Relaxed structures: Al0.25Ga0.75As/Al0.5Ga0.5As on GaAs(001)

Each layer is strained to the substrate's lattice, and an alloy is one quasirandom cell.

A superlattice of the two layers (Al19As48Ga29), relaxed in r2SCAN:
96
Lattice="7.9917 0 0 0 7.9917 0 0 0 33.9641" pbc="T T T"
Al 0 0.001 0.703
Ga 3.999 0 0.705
Ga 3.998 3.996 0.705
Ga 7.99 3.996 0.702
As 5.997 0 2.12
As 1.998 3.997 2.122
As 5.994 3.996 2.122
As 1.996 7.991 2.12
Al 2 1.997 3.53
Ga 5.993 1.998 3.538
Al 2 5.995 3.531
Ga 5.993 5.994 3.537
As 0.003 1.998 4.948
As 3.993 1.999 4.949
As 0.002 5.994 4.946
As 3.995 5.993 4.948
Ga 3.999 3.997 6.364
Ga 7.989 3.997 6.364
Ga 3.999 7.99 6.365
Ga 7.989 7.99 6.364
As 1.998 0.002 7.779
As 5.994 0 7.781
As 1.999 3.994 7.778
As 5.993 3.996 7.78
Al 1.996 2 9.193
Ga 5.993 1.999 9.195
Ga 1.998 5.993 9.191
Ga 5.994 5.992 9.193
As 0.001 1.996 10.608
As 3.994 1.998 10.606
As 3.997 5.994 10.607
As 7.991 5.996 10.609
Al 0 0.001 12.023
Ga 3.999 0 12.025
Ga 3.998 3.996 12.022
Ga 7.99 3.996 12.021
As 1.996 0 13.438
As 1.999 3.996 13.437
As 5.993 3.997 13.439
As 5.996 7.99 13.439
Al 1.998 1.999 14.848
Al 1.998 5.993 14.847
Ga 5.992 1.999 14.855
Ga 5.992 5.992 14.857
As 0.002 1.995 16.267
As 3.993 1.999 16.267
As 0.003 5.996 16.265
As 3.992 5.993 16.266
Ga 3.999 3.997 17.683
Ga 7.989 3.997 17.68
Ga 3.999 7.991 17.684
Al 7.989 7.99 17.682
As 1.996 0 19.098
As 5.996 0.003 19.101
As 1.998 3.995 19.099
As 5.995 3.992 19.101
Al 1.999 1.998 20.512
Al 5.992 1.998 20.519
Al 1.999 5.993 20.508
Ga 5.991 5.992 20.512
As 0.001 1.997 21.929
As 3.994 1.996 21.93
As 0.002 5.995 21.928
As 3.993 5.996 21.929
Al 3.997 -0.001 23.35
Al 0 3.997 23.341
Ga 3.997 3.998 23.347
Al 0 7.99 23.346
As 1.997 0.001 24.76
As 5.994 0 24.76
As 1.996 3.994 24.759
As 5.996 3.996 24.759
Al 1.998 1.999 26.176
Ga 5.992 1.999 26.179
Ga 1.999 5.992 26.176
Ga 5.993 5.992 26.177
As 0.001 1.997 27.592
As 3.994 1.998 27.592
As 0 5.995 27.592
As 3.996 5.994 27.592
Ga 3.998 -0.001 29.008
Al 7.991 0 29.006
Ga 3.998 3.997 29.006
Ga 7.99 3.998 29.004
As 1.995 0 30.423
As 5.996 0.001 30.424
As 1.999 3.995 30.423
As 5.993 3.994 30.424
Al 1.998 1.999 31.837
Al 5.993 1.998 31.84
Al 1.998 5.993 31.833
Ga 5.992 5.992 31.838
As -0.001 1.996 33.25
As 3.996 1.999 33.25
As 0.002 5.996 33.251
As 3.993 5.993 33.251
